Relaxed structures from a DFT study of a Si dangling bond (backed by three Si, a model of the Pb1 centre) near the interface of SiO2 on Si(001) (model 2)

They can include metastable forms and reference structures, such as a clean host or a free molecule. Learned potentials proposed many of the starting structures, and made any amorphous part.

A reaction's end (H6O84Si167, charge -1, net moment 1 μB), relaxed in r2SCAN:
257
Lattice="12.1738 0 0 0 12.1738 0 0.0833 -0.0539 29.9199" pbc="T T T"
H 12.107 8.173 0.049
Si 9.062 6.946 0.213
Si 7.024 10.748 0.544
Si 4.102 5.246 0.671
O 7.849 7.939 0.655
Si 0.932 0.409 0.82
O 8.585 5.57 0.921
H 3.52 1.237 1.097
Si 10.059 3.012 1.088
O 3.856 6.798 1.056
Si 11.157 7.751 1.094
O 2.042 11.421 1.137
Si 4.907 1.759 1.218
Si 0.021 4.096 1.222
Si 10.908 11.643 1.256
Si 7.314 8.841 1.943
O 2.984 9.1 1.875
Si 6.141 0.053 2.216
Si 8.731 4.589 2.232
Si 1.134 2.333 2.299
Si 4.733 3.757 2.371
Si 3.538 7.652 2.415
Si 9.917 1.152 2.476
Si 12.053 6.067 2.465
Si 10.989 9.655 2.463
Si 2.51 10.563 2.453
Si 6.737 4.271 3.532
Si 5.586 8.001 3.503
Si 7.927 0.66 3.634
Si 9.027 9.186 3.619
Si 4.347 11.497 3.616
Si 2.957 3 3.683
Si 1.796 6.675 3.706
Si 10.267 5.459 3.817
Si 0.633 10.22 3.827
Si 11.642 1.812 3.874
Si 6.124 6.125 4.889
Si 3.676 1.162 4.978
Si 7.305 2.477 4.986
Si 9.642 7.349 5.044
Si 4.936 9.711 5.013
Si 8.49 10.992 5.015
Si 2.391 4.836 5.052
Si 0.046 12.105 5.13
Si 10.965 3.657 5.157
Si 1.218 8.429 5.171
Si 4.289 5.48 6.309
Si 1.891 0.561 6.42
Si 5.486 1.828 6.353
Si 9.107 3.03 6.426
Si 7.855 6.699 6.398
Si 11.501 7.883 6.441
Si 3.101 9.093 6.404
Si 6.703 10.358 6.403
Si 10.333 11.536 6.406
Si 0.613 4.267 6.486
Si 6.096 0.009 7.741
Si 4.879 3.659 7.719
Si 3.677 7.268 7.748
Si 9.736 1.192 7.763
Si 1.248 2.395 7.773
Si 8.5 4.871 7.764
Si 12.144 6.086 7.821
Si 7.28 8.527 7.764
Si 10.939 9.726 7.784
Si 2.479 10.918 7.777
Si 7.921 0.578 9.114
Si 11.581 1.775 9.12
Si 3.067 3.035 9.117
Si 6.687 4.247 9.127
Si 1.834 6.712 9.127
Si 5.465 7.915 9.131
Si 9.107 9.116 9.125
Si 0.62 10.331 9.118
Si 4.291 11.569 9.122
Si 10.318 5.457 9.155
Si 3.666 1.201 10.494
Si 7.289 2.385 10.467
Si 10.942 3.597 10.468
Si 2.444 4.87 10.461
Si 6.098 6.097 10.477
Si 9.727 7.313 10.493
Si 1.224 8.534 10.511
Si 4.872 9.753 10.491
Si 8.527 10.942 10.494
Si 12.193 12.131 10.515
Si 9.117 2.957 11.818
Si 0.601 4.246 11.792
Si 4.274 5.478 11.82
Si 6.697 10.364 11.847
Si 1.857 0.56 11.878
Si 5.484 1.788 11.869
Si 7.911 6.727 11.855
Si 11.545 7.937 11.859
Si 3.046 9.182 11.867
Si 10.361 11.5 11.875
Si 1.25 2.436 13.141
Si 8.501 4.821 13.096
Si 12.122 6.067 13.133
Si 3.689 7.331 13.144
Si 9.709 1.131 13.214
Si 4.905 3.655 13.182
Si 7.353 8.597 13.225
Si 10.98 9.717 13.327
Si 2.431 10.94 13.349
Si 6.034 12.122 13.269
Si 1.802 6.733 14.382
Si 11.597 1.792 14.453
Si 3.083 3.033 14.504
Si 6.741 4.265 14.535
Si 10.27 5.425 14.47
Si 5.518 7.952 14.515
Si 7.869 0.514 14.606
Si 9.14 9.157 14.711
Si 0.601 10.341 14.768
Si 4.266 11.495 14.754
Si 2.538 4.973 15.696
Si 10.965 3.596 15.782
Si 6.352 6.199 15.822
Si 7.396 2.44 15.857
Si 9.403 7.105 15.881
Si 12.15 0.138 16.019
Si 3.667 1.277 15.966
Si 1.159 8.344 15.976
Si 4.859 9.563 16.117
Si 8.49 10.979 16.161
O 7.867 6.65 16.451
Si 0.604 4.48 16.951
Si 4.22 6.024 17.032
Si 11.487 7.283 17.133
Si 5.563 1.982 17.202
Si 9.348 2.597 17.188
Si 10.1 0.273 17.252
Si 1.794 0.906 17.346
Si 3.212 8.215 17.289
Si 6.748 9.949 17.544
O 12.124 5.851 17.612
O 5.304 3.316 18.1
H 2.162 11.956 18.244
O 6.031 0.843 18.259
Si 1.451 2.994 18.508
O 11.337 8.082 18.538
O 9.133 3.368 18.653
Si 4.257 4.395 18.702
O 2.998 8.527 18.898
O 2.876 3.605 19.047
Si 6.024 11.599 19.019
O 9.895 10.161 19.191
Si 7.279 8.385 19.35
O 8.834 7.839 19.435
Si 10.484 11.654 19.407
O 6.256 7.11 19.497
Si 10.24 8.64 19.558
O 4.53 11.37 19.623
O 0.463 2.908 19.796
O 12.055 11.668 19.869
O 4.865 4.929 20.107
Si 8.898 3.206 20.249
O 7.061 11.691 20.271
O 7.884 1.98 20.515
Si 2.939 8.329 20.504
H 7.054 9.191 20.573
O 9.646 0.073 20.667
Si 5.376 6.359 20.652
O 2.326 0.03 20.808
Si 8.114 0.467 21.034
O 10.305 2.885 20.977
O 8.24 4.502 20.976
O 4.073 7.269 21.001
O 1.443 7.907 20.953
O 10.97 8.657 20.992
Si 3.653 11.273 20.971
Si 11.89 2.738 21.207
O 3.24 9.738 21.221
Si 0.749 12.093 21.181
Si 12.196 7.899 21.729
O 0.157 1.295 21.785
O 11.716 6.36 21.802
O 6.307 5.997 21.94
O 4.555 11.728 22.226
O 0.133 3.837 22.3
Si 7.339 4.791 22.306
O 0.662 10.958 22.303
H 7.929 0.348 22.483
O 6.587 3.417 22.753
Si 12.015 5.275 22.949
O 0.116 8.612 23.193
O 8.25 5.227 23.58
Si 12.224 10.191 23.568
O 1.156 5.784 23.716
Si 4.595 0.012 23.769
O 4.961 1.579 23.758
O 10.713 10.738 23.787
O 10.819 5.292 24.018
Si 6.115 2.641 24.097
O 3.138 11.914 24.42
Si 9.425 4.786 24.612
O 5.707 11.398 24.621
O 9.546 3.171 24.718
O 7.331 1.845 24.828
O 8.204 10.641 24.76
O 6.321 8.879 24.948
O 0.964 10.483 24.88
O 3.243 5.217 25.008
O 5.613 6.353 24.959
Si 9.725 11.091 25.021
O 5.496 3.744 25.092
O 9.668 0.534 25.223
Si 1.659 5.402 25.188
Si 6.726 10.392 25.345
Si 8.836 1.91 25.438
Si 4.747 5.098 25.504
Si 2.387 10.974 25.493
O 0.982 3.975 25.603
Si 6.052 7.603 25.884
O 3.317 9.707 25.876
O 9.201 5.453 26.073
O 1.288 6.622 26.193
O 10.3 10.172 26.218
O 2.921 2.461 26.56
O 7.387 7.25 26.721
O 0.46 1.554 26.81
Si 1.383 2.911 26.768
O 4.859 7.91 26.931
O 2.153 11.751 26.887
O 8.776 2.229 27.017
O 6.673 10.538 26.974
O 4.726 5.163 27.119
H 3.63 2.649 27.185
Si 8.279 6.023 27.277
Si 3.734 9.002 27.285
O 12.02 8.504 27.485
Si 1.093 7.432 27.587
Si 11.123 9.873 27.567
Si 0.902 0.23 27.671
O 7.299 4.815 27.755
O 12.001 11.211 27.835
O 2.427 8.301 27.926
O 5.428 2.919 28.078
O 1.138 3.696 28.142
Si 5.767 4.511 28.157
O 5.512 0.299 28.252
O 4.419 10.063 28.31
Si 5.84 10.871 28.358
O 9.274 0.147 28.489
Si 8.878 1.718 28.534
O 9.154 6.587 28.52
O 0.919 6.278 28.726
O 10.001 9.785 28.755
Si 5.863 1.676 29.043
O 1.268 0.742 29.165
O 7.457 1.831 29.289
Si 1.308 4.787 29.302
O 9.886 2.643 29.391
O 5.49 5.129 29.613
Si 9.388 11.092 29.586
O 2.884 4.723 29.738

A reaction's end (H6O84Si167, charge -1, net moment 1 μB), relaxed in r2SCAN:
257
Lattice="12.1738 0 0 0 12.1738 0 0.0833 -0.0539 29.9199" pbc="T T T"
Si 8.747 6.739 0.142
H 10.118 7.119 0.513
Si 7.049 10.735 0.583
Si 4.146 5.297 0.677
O 7.693 7.842 0.683
Si 0.959 0.417 0.846
O 8.261 5.392 0.884
Si 10.08 3.031 1.111
O 4.019 6.858 1.078
Si 0.166 8.125 1.135
H 3.558 1.239 1.185
Si 4.946 1.765 1.24
O 2.104 11.464 1.172
Si 0.026 4.15 1.26
Si 10.955 11.627 1.307
O 3.195 9.19 1.925
Si 7.329 8.816 1.973
Si 6.188 0.066 2.243
Si 8.688 4.562 2.244
Si 1.155 2.371 2.302
Si 4.779 3.781 2.369
Si 12.11 6.194 2.444
Si 3.614 7.688 2.433
Si 9.972 1.164 2.497
Si 11.157 9.613 2.466
Si 2.578 10.603 2.484
Si 7.982 0.671 3.649
Si 6.754 4.253 3.595
Si 5.633 8.013 3.567
Si 9.133 9.167 3.563
Si 2.99 3.04 3.683
Si 10.292 5.526 3.74
Si 1.851 6.694 3.696
Si 4.397 11.537 3.658
Si 11.687 1.845 3.892
Si 0.699 10.285 3.866
Si 6.177 6.133 4.935
Si 3.721 1.209 4.997
Si 7.344 2.467 5.029
Si 9.683 7.366 5.039
Si 4.984 9.742 5.047
Si 8.562 10.973 4.98
Si 10.993 3.72 5.11
Si 2.457 4.872 5.069
Si 1.28 8.455 5.158
Si 0.113 12.159 5.166
Si 4.342 5.49 6.344
Si 5.524 1.845 6.386
Si 9.166 3.061 6.421
Si 7.914 6.719 6.417
Si 11.555 7.906 6.42
Si 3.142 9.115 6.42
Si 6.774 10.376 6.402
Si 10.381 11.554 6.395
Si 1.946 0.612 6.451
Si 0.647 4.303 6.464
Si 6.143 0.017 7.749
Si 4.93 3.679 7.748
Si 9.78 1.209 7.753
Si 1.284 2.445 7.778
Si 8.546 4.887 7.775
Si 12.183 6.111 7.813
Si 3.719 7.291 7.762
Si 7.323 8.545 7.775
Si 10.98 9.742 7.774
Si 2.523 10.944 7.784
Si 7.965 0.605 9.115
Si 11.622 1.794 9.117
Si 3.101 3.066 9.13
Si 6.738 4.266 9.145
Si 1.868 6.731 9.128
Si 5.506 7.934 9.142
Si 9.153 9.134 9.126
Si 0.657 10.349 9.115
Si 4.335 11.583 9.131
Si 10.364 5.476 9.159
Si 3.701 1.22 10.495
Si 7.33 2.402 10.479
Si 10.979 3.611 10.468
Si 2.477 4.896 10.473
Si 6.137 6.117 10.488
Si 9.762 7.33 10.495
Si 1.257 8.551 10.51
Si 4.906 9.769 10.503
Si 8.565 10.96 10.492
Si 0.054 12.148 10.513
Si 9.155 2.973 11.825
Si 0.633 4.261 11.796
Si 4.309 5.5 11.828
Si 6.734 10.381 11.848
Si 1.891 0.577 11.877
Si 5.517 1.806 11.872
Si 7.947 6.745 11.862
Si 11.576 7.953 11.859
Si 3.075 9.197 11.872
Si 10.397 11.516 11.875
Si 1.277 2.449 13.144
Si 8.528 4.835 13.101
Si 12.148 6.081 13.133
Si 9.743 1.144 13.219
Si 4.933 3.669 13.182
Si 3.716 7.349 13.151
Si 7.382 8.614 13.23
Si 11.005 9.732 13.329
Si 6.064 12.138 13.268
Si 2.456 10.954 13.352
Si 1.824 6.747 14.382
Si 11.627 1.802 14.459
Si 3.109 3.044 14.502
Si 6.767 4.274 14.538
Si 10.297 5.44 14.471
Si 5.546 7.97 14.52
Si 7.898 0.525 14.605
Si 9.164 9.175 14.719
Si 0.623 10.354 14.77
Si 4.294 11.507 14.75
Si 2.561 4.986 15.689
Si 10.989 3.609 15.779
Si 6.376 6.21 15.822
Si 7.418 2.446 15.863
Si 9.425 7.119 15.881
Si 12.169 0.147 16.025
Si 3.688 1.284 15.961
Si 1.174 8.354 15.976
Si 4.878 9.576 16.122
Si 8.509 10.994 16.172
O 7.89 6.66 16.449
Si 0.629 4.487 16.946
Si 4.237 6.038 17.028
Si 11.506 7.289 17.139
Si 5.58 1.982 17.203
Si 9.37 2.615 17.191
Si 10.122 0.289 17.262
Si 1.817 0.905 17.344
Si 3.223 8.228 17.288
O 12.151 5.857 17.609
Si 6.758 9.964 17.555
O 5.319 3.332 18.076
H 2.185 11.959 18.248
O 6.021 0.85 18.277
Si 1.464 2.99 18.498
O 11.345 8.073 18.549
O 9.146 3.391 18.648
Si 4.264 4.397 18.687
O 3.001 8.537 18.894
O 2.889 3.599 19.035
Si 6.022 11.605 19.037
O 9.909 10.167 19.159
O 8.835 7.849 19.431
Si 7.279 8.391 19.359
Si 10.499 11.655 19.415
O 6.253 7.119 19.504
Si 10.243 8.649 19.554
O 4.531 11.366 19.644
O 0.463 2.896 19.773
O 12.067 11.665 19.882
O 4.868 4.927 20.09
Si 8.901 3.209 20.243
O 7.063 11.689 20.284
O 7.903 1.966 20.48
Si 2.926 8.325 20.499
Si 5.363 6.356 20.647
H 7.058 9.197 20.582
O 9.653 0.053 20.679
O 2.329 0.02 20.84
O 1.427 7.905 20.932
Si 8.124 0.465 21.038
O 10.31 2.894 20.967
O 8.215 4.483 20.979
O 4.054 7.257 20.987
O 10.965 8.689 20.989
Si 3.656 11.26 20.996
Si 11.897 2.745 21.192
O 3.229 9.726 21.226
Si 0.749 12.093 21.205
Si 12.183 7.905 21.716
O 0.162 1.308 21.783
O 11.684 6.37 21.756
O 6.276 5.976 21.936
O 0.152 3.861 22.261
Si 7.279 4.744 22.294
O 0.632 10.974 22.337
O 4.565 11.686 22.252
H 7.937 0.371 22.488
O 6.529 3.359 22.709
Si 11.95 5.282 22.909
O 0.114 8.605 23.182
O 8.143 5.161 23.6
Si 12.2 10.176 23.589
Si 4.578 -0.015 23.794
O 4.91 1.557 23.763
O 1.016 5.83 23.754
O 10.677 10.686 23.81
O 10.704 5.25 23.91
Si 6.055 2.632 24.086
O 3.121 11.857 24.426
O 9.52 3.093 24.65
Si 9.362 4.705 24.569
O 5.711 11.425 24.666
O 8.168 10.523 24.782
O 7.266 1.873 24.867
O 3.085 5.122 24.932
O 5.371 6.369 24.891
O 6.171 8.881 24.924
O 0.937 10.457 24.903
O 5.412 3.762 25.027
Si 9.675 11.027 25.038
O 9.569 0.471 25.203
Si 1.533 5.422 25.214
Si 8.794 1.876 25.431
Si 4.583 5.067 25.444
Si 6.677 10.35 25.368
Si 2.354 10.959 25.525
O 0.809 4.034 25.692
Si 5.912 7.573 25.817
O 9.158 5.343 26.042
O 3.278 9.703 25.951
O 1.273 6.677 26.202
O 10.274 10.159 26.255
O 2.828 2.476 26.355
O 7.295 7.141 26.518
Si 1.327 2.922 26.767
O 0.385 1.579 26.873
O 2.107 11.791 26.882
O 8.828 2.216 27.005
H 3.54 2.484 27.007
O 4.817 7.878 26.966
O 6.645 10.477 26.999
O 4.531 5.104 27.061
Si 8.108 5.898 27.14
Si 3.701 8.974 27.348
O 7.102 4.685 27.527
O 11.982 8.504 27.526
Si 1.052 7.435 27.63
Si 11.094 9.872 27.613
Si 0.861 0.243 27.699
O 11.97 11.217 27.862
O 2.396 8.278 27.989
O 5.251 2.845 28.052
Si 5.599 4.437 28.062
O 1.307 3.644 28.194
O 5.499 0.248 28.281
O 4.413 10.018 28.373
Si 5.836 10.824 28.399
Si 8.862 1.745 28.541
O 8.839 6.448 28.46
O 9.254 0.174 28.562
O 0.841 6.22 28.688
O 9.967 9.8 28.791
Si 5.811 1.657 29.028
O 1.279 0.733 29.184
O 7.402 1.901 29.205
Si 1.307 4.782 29.329
O 9.844 2.678 29.421
O 5.444 5.105 29.514
Si 9.404 11.107 29.644
O 2.851 4.835 29.854
